Relaxed crystal structures

TiO2 (C2/m), relaxed in r2SCAN:
{"group": "C2/m", "cell": {"a": 12.196, "b": 3.727, "c": 17.351, "beta": 98.52}, "sites": [["Ti", "4i", 0.8723, 0, 0.1029], ["Ti", "4i", 0.066, 0, 0.2603], ["Ti", "4i", 0.3626, 0, 0.2628], ["Ti", "4i", 0.1689, 0, 0.1068], ["Ti", "4i", 0.2474, 0, 0.4293], ["O", "4i", 0.8689, 0, 0.0013], ["O", "4i", 0.8903, 0, 0.2405], ["O", "4i", 0.0287, 0, 0.1363], ["O", "4i", 0.7081, 0, 0.107], ["O", "4i", 0.3462, 0, 0.1274], ["O", "4i", 0.2056, 0, 0.2282], ["O", "4i", 0.5269, 0, 0.2613], ["O", "4i", 0.3548, 0, 0.3636], ["O", "4i", 0.1196, 0, 0.366], ["O", "4i", 0.7699, 0, 0.4587]]}

TiO2 (C2), relaxed in r2SCAN:
{"group": "C2", "cell": {"a": 12.158, "b": 3.759, "c": 9.363, "beta": 114.83}, "sites": [["Ti", "2a", 0, 0, 0], ["Ti", "4c", 0.2187, 0.7859, 0.3426], ["Ti", "4c", 0.5196, 0.7917, 0.3467], ["O", "4c", 0.1475, 0.7991, 0.1341], ["O", "4c", 0.964, 0.2817, 0.13], ["O", "4c", 0.3875, 0.786, 0.3963], ["O", "4c", 0.0572, 0.7856, 0.3595], ["O", "4c", 0.7047, 0.7876, 0.3901]]}

TiO2 (C2/m), relaxed in r2SCAN:
{"group": "C2/m", "cell": {"a": 15.257, "b": 3.72, "c": 15.309, "beta": 116.76}, "sites": [["Ti", "4i", 0.1042, 0, 0.9966], ["Ti", "4i", 0.1281, 0, 0.219], ["Ti", "4i", 0.1619, 0, 0.4273], ["Ti", "4i", 0.1971, 0, 0.637], ["Ti", "4i", 0.2336, 0, 0.8501], ["O", "4i", 0.6316, 0, 0.0273], ["O", "4i", 0.6687, 0, 0.2293], ["O", "4i", 0.7047, 0, 0.4382], ["O", "4i", 0.7403, 0, 0.6473], ["O", "4i", 0.7769, 0, 0.8599], ["O", "4i", 0.0295, 0, 0.0916], ["O", "4i", 0.0702, 0, 0.2979], ["O", "4i", 0.1052, 0, 0.5077], ["O", "4i", 0.1431, 0, 0.7188], ["O", "4i", 0.1584, 0, 0.9118]]}

TiO2 (C2/m), relaxed in PBEsol:
{"group": "C2/m", "cell": {"a": 15.261, "b": 3.72, "c": 15.201, "beta": 116.22}, "sites": [["Ti", "4i", 0.1038, 0, 0.9971], ["Ti", "4i", 0.1274, 0, 0.2189], ["Ti", "4i", 0.1627, 0, 0.4279], ["Ti", "4i", 0.1996, 0, 0.6382], ["Ti", "4i", 0.2362, 0, 0.8516], ["O", "4i", 0.6302, 0, 0.027], ["O", "4i", 0.6671, 0, 0.229], ["O", "4i", 0.7045, 0, 0.4384], ["O", "4i", 0.7418, 0, 0.6481], ["O", "4i", 0.779, 0, 0.8604], ["O", "4i", 0.0288, 0, 0.092], ["O", "4i", 0.0704, 0, 0.2995], ["O", "4i", 0.1069, 0, 0.5101], ["O", "4i", 0.1458, 0, 0.7212], ["O", "4i", 0.1608, 0, 0.9137]]}

TiO2 (C2/m), relaxed in r2SCAN:
{"group": "C2/m", "cell": {"a": 15.372, "b": 3.717, "c": 18.414, "beta": 116.87}, "sites": [["Ti", "4i", 0.093, 0, 0.0021], ["Ti", "4i", 0.3288, 0, 0.0875], ["Ti", "4i", 0.1682, 0, 0.1878], ["Ti", "4i", 0.2593, 0, 0.3707], ["Ti", "4i", 0.3477, 0, 0.5529], ["Ti", "4i", 0.4378, 0, 0.7375], ["O", "4i", 0.6064, 0, 0.9843], ["O", "4i", 0.8153, 0, 0.0526], ["O", "4i", 0.6359, 0, 0.1922], ["O", "4i", 0.7167, 0, 0.3657], ["O", "4i", 0.8064, 0, 0.5484], ["O", "4i", 0.9004, 0, 0.7344], ["O", "4i", 0.2192, 0, 0.1098], ["O", "4i", 0.4345, 0, 0.1823], ["O", "4i", 0.0393, 0, 0.0756], ["O", "4i", 0.2811, 0, 0.2816], ["O", "4i", 0.3711, 0, 0.4635], ["O", "4i", 0.4584, 0, 0.6466]]}

TiO2 (C2/m), relaxed in r2SCAN:
{"group": "C2/m", "cell": {"a": 15.173, "b": 3.724, "c": 19.21, "beta": 102.49}, "sites": [["Ti", "4i", 0.5708, 0, 0.6326], ["Ti", "4i", 0.6898, 0, 0.7954], ["Ti", "4i", 0.7914, 0, 0.9473], ["Ti", "4i", 0.8922, 0, 0.1003], ["Ti", "4i", 0.9935, 0, 0.2559], ["Ti", "4i", 0.2194, 0, 0.363], ["Ti", "4i", 0.3435, 0, 0.5281], ["O", "4i", 0.0619, 0, 0.6546], ["O", "4i", 0.156, 0, 0.8026], ["O", "4i", 0.2555, 0, 0.955], ["O", "4i", 0.3555, 0, 0.1077], ["O", "4i", 0.4566, 0, 0.2627], ["O", "4i", 0.7109, 0, 0.3848], ["O", "4i", 0.808, 0, 0.5338], ["O", "4i", 0.7052, 0, 0.7023], ["O", "4i", 0.7994, 0, 0.853], ["O", "4i", 0.9006, 0, 0.0061], ["O", "4i", 0.9995, 0, 0.1602], ["O", "4i", 0.1092, 0, 0.3009], ["O", "4i", 0.3528, 0, 0.4311], ["O", "4i", 0.4589, 0, 0.5706]]}

TiO2 (C2/m), relaxed in r2SCAN:
{"group": "C2/m", "cell": {"a": 12.21, "b": 3.718, "c": 11.811, "beta": 112.71}, "sites": [["Ti", "4i", 0.9771, 0, 0.121], ["Ti", "4i", 0.2748, 0, 0.1265], ["Ti", "4i", 0.2224, 0, 0.3888], ["O", "4i", 0.7935, 0, 0.0898], ["O", "4i", 0.1049, 0, 0.0702], ["O", "4i", 0.4385, 0, 0.1245], ["O", "4i", 0.305, 0, 0.2849], ["O", "4i", 0.0719, 0, 0.288], ["O", "4i", 0.7575, 0, 0.4359]]}

TiO2 (P2/m), relaxed in r2SCAN:
{"group": "P2/m", "cell": {"a": 13.255, "b": 3.737, "c": 9.333, "beta": 95.31}, "sites": [["Ti", "2m", 0.1262, 0, 0.9455], ["Ti", "2m", 0.1889, 0, 0.6308], ["Ti", "2m", 0.2524, 0, 0.316], ["Ti", "2n", 0.4286, 0.5, 0.2309], ["Ti", "2n", 0.3712, 0.5, 0.5626], ["Ti", "2n", 0.3059, 0.5, 0.8782], ["O", "1a", 0, 0, 0], ["O", "1h", 0.5, 0.5, 0.5], ["O", "2m", 0.2811, 0, 0.8455], ["O", "2m", 0.0893, 0, 0.7433], ["O", "2m", 0.3409, 0, 0.5475], ["O", "2m", 0.1511, 0, 0.4397], ["O", "2m", 0.4056, 0, 0.2626], ["O", "2m", 0.1957, 0, 0.1423], ["O", "2n", 0.3025, 0.5, 0.3502], ["O", "2n", 0.2375, 0.5, 0.6552], ["O", "2n", 0.1714, 0.5, 0.9386], ["O", "2n", 0.4286, 0.5, 0.7577], ["O", "2n", 0.3874, 0.5, 0.0442]]}

TiO2 (C2/m), relaxed in r2SCAN:
{"group": "C2/m", "cell": {"a": 15.228, "b": 3.725, "c": 9.425, "beta": 122.6}, "sites": [["Ti", "4i", 0.1031, 0, 0.9948], ["Ti", "4i", 0.155, 0, 0.3802], ["Ti", "4i", 0.2164, 0, 0.7449], ["O", "4i", 0.6346, 0, 0.047], ["O", "4i", 0.6967, 0, 0.3951], ["O", "4i", 0.7595, 0, 0.76], ["O", "4i", 0.0411, 0, 0.158], ["O", "4i", 0.1091, 0, 0.5168], ["O", "4i", 0.1477, 0, 0.8488]]}
